Relaxed structures from a DFT study of Ga on Cu's site at the coherent twin boundary on (111) in Cu (Fm-3m)

They can include metastable forms and reference structures, such as a clean host or a free molecule. Learned potentials proposed many of the starting structures, and made any amorphous part.

A guest at one site (Cu191Ga), relaxed in r2SCAN:
192
Lattice="7.5852 -4.3793 0 0 8.7586 0 0 0 33.0426" pbc="T T T"
Cu 5.054 -2.918 2.07
Cu 1.274 -0.735 2.081
Cu 3.796 -0.732 2.065
Cu 6.321 -0.726 2.065
Cu 0 1.471 2.081
Cu 2.531 1.461 2.07
Cu 5.053 1.458 2.065
Cu 3.789 3.647 2.065
Cu 6.312 3.644 2.081
Cu 1.264 3.653 2.065
Cu 0 5.836 2.07
Cu 2.532 5.837 2.065
Cu 6.321 -3.65 4.139
Cu 2.532 -1.462 4.135
Cu 5.059 -1.46 4.131
Cu 1.264 0.73 4.139
Cu 3.791 0.728 4.131
Cu 6.32 0.732 4.131
Cu 0 2.924 4.135
Cu 2.526 2.92 4.131
Cu 5.053 2.917 4.135
Cu 1.266 5.111 4.131
Cu 3.794 5.107 4.131
Cu 0 7.299 4.139
Cu 3.795 -2.191 6.194
Cu 6.322 -2.189 6.197
Cu 0 0 6.202
Cu 2.529 -0.001 6.197
Cu 5.057 0 6.194
Cu 1.264 2.19 6.197
Cu 3.79 2.188 6.194
Cu 6.32 2.19 6.197
Cu 0 4.382 6.194
Cu 2.528 4.379 6.194
Cu 5.057 4.378 6.197
Cu 1.265 6.569 6.197
Cu 5.057 -2.92 8.264
Cu 1.265 -0.73 8.265
Cu 3.793 -0.731 8.262
Cu 6.321 -0.729 8.262
Cu 0 1.46 8.265
Cu 2.528 1.46 8.264
Cu 5.056 1.46 8.262
Cu 3.792 3.649 8.262
Cu 6.32 3.649 8.265
Cu 1.264 3.65 8.262
Cu 0 5.84 8.264
Cu 2.529 5.839 8.262
Cu 3.793 -2.19 10.33
Cu 6.321 -2.189 10.33
Cu 0 0 10.331
Cu 2.529 0 10.33
Cu 5.057 0 10.33
Cu 1.264 2.19 10.33
Cu 3.793 2.19 10.33
Cu 6.321 2.189 10.33
Cu 0 4.379 10.33
Cu 2.528 4.379 10.33
Cu 5.056 4.379 10.33
Cu 1.264 6.569 10.33
Cu 6.321 -3.649 12.391
Cu 2.528 -1.46 12.391
Cu 5.057 -1.46 12.392
Cu 1.264 0.73 12.391
Cu 3.793 0.73 12.392
Cu 6.321 0.73 12.392
Cu 0 2.92 12.391
Cu 2.529 2.92 12.392
Cu 5.057 2.92 12.391
Cu 1.264 5.109 12.392
Cu 3.792 5.109 12.392
Cu 0 7.299 12.391
Cu 5.057 -2.919 14.454
Cu 1.264 -0.73 14.453
Cu 3.792 -0.73 14.454
Cu 6.321 -0.73 14.454
Cu 0 1.46 14.453
Cu 2.528 1.46 14.454
Cu 5.057 1.46 14.454
Cu 1.264 3.649 14.454
Cu 3.793 3.649 14.454
Cu 6.321 3.649 14.453
Cu 0 5.839 14.454
Cu 2.528 5.839 14.454
Cu 3.793 -2.19 16.516
Cu 6.321 -2.19 16.516
Cu 0 0 16.516
Cu 2.528 0 16.516
Cu 5.057 0 16.516
Cu 1.264 2.189 16.516
Cu 3.793 2.19 16.516
Cu 6.321 2.19 16.516
Cu 0 4.379 16.516
Cu 2.528 4.379 16.516
Cu 5.057 4.379 16.516
Cu 1.264 6.569 16.516
Cu 6.321 -3.649 18.578
Cu 2.528 -1.46 18.578
Cu 5.057 -1.46 18.578
Cu 1.264 0.73 18.578
Cu 3.792 0.73 18.578
Cu 6.321 0.73 18.578
Cu 0 2.92 18.578
Cu 2.528 2.919 18.578
Cu 5.057 2.919 18.578
Cu 1.264 5.109 18.578
Cu 3.793 5.109 18.578
Cu 0 7.299 18.578
Cu 5.057 -2.92 20.64
Cu 1.264 -0.73 20.64
Cu 3.793 -0.73 20.64
Cu 6.321 -0.73 20.64
Cu 0 1.46 20.64
Cu 2.528 1.46 20.64
Cu 5.057 1.46 20.64
Cu 1.264 3.65 20.64
Cu 3.792 3.649 20.64
Cu 6.321 3.649 20.64
Cu 0 5.839 20.64
Cu 2.529 5.839 20.64
Cu 3.793 -2.19 22.701
Cu 6.321 -2.189 22.701
Cu 0 0 22.701
Cu 2.529 0 22.701
Cu 5.057 0 22.702
Cu 1.264 2.19 22.701
Cu 3.793 2.19 22.701
Cu 6.321 2.189 22.701
Cu 0 4.379 22.701
Cu 2.528 4.379 22.702
Cu 5.056 4.379 22.701
Cu 1.264 6.568 22.701
Cu 6.32 -3.649 24.767
Cu 2.528 -1.46 24.768
Cu 5.056 -1.46 24.769
Cu 1.265 0.73 24.767
Cu 3.793 0.731 24.769
Cu 6.321 0.729 24.769
Cu 0 2.919 24.768
Cu 2.529 2.92 24.769
Cu 5.057 2.92 24.768
Cu 1.264 5.108 24.769
Cu 3.792 5.11 24.769
Cu 0 7.298 24.767
Cu 3.79 -2.188 26.837
Cu 6.32 -2.19 26.834
Cu 0 0 26.829
Cu 2.529 0.001 26.834
Cu 5.057 0 26.838
Cu 1.265 2.189 26.834
Cu 3.795 2.191 26.837
Cu 6.322 2.189 26.834
Cu 0 4.377 26.837
Cu 2.528 4.379 26.838
Cu 5.057 4.38 26.834
Cu 1.264 6.568 26.834
Cu 5.053 -2.917 28.896
Cu 1.264 -0.73 28.893
Cu 3.791 -0.728 28.9
Cu 6.32 -0.732 28.9
Cu 0 1.459 28.893
Cu 2.532 1.462 28.896
Cu 5.059 1.46 28.9
Cu 1.266 3.647 28.9
Cu 6.321 3.65 28.893
Cu 3.794 3.652 28.9
Cu 0 5.835 28.896
Cu 2.526 5.839 28.9
Cu 6.312 -3.644 30.95
Cu 2.531 -1.461 30.961
Cu 5.053 -1.458 30.966
Cu 1.274 0.735 30.95
Cu 3.796 0.732 30.966
Cu 6.321 0.726 30.966
Cu 0 2.923 30.961
Cu 2.532 2.921 30.966
Cu 5.054 2.918 30.961
Cu 1.264 5.105 30.966
Cu 3.789 5.111 30.966
Cu 0 7.288 30.95
Cu 3.793 -2.19 33.037
Cu 6.313 -2.175 33.037
Ga 0 0 33.037
Cu 2.545 0 33.037
Cu 5.057 0 33.037
Cu 1.272 2.204 33.037
Cu 3.793 2.19 33.037
Cu 6.313 2.175 33.037
Cu 0 4.379 33.037
Cu 2.528 4.379 33.037
Cu 5.04 4.379 33.037
Cu 1.272 6.555 33.037
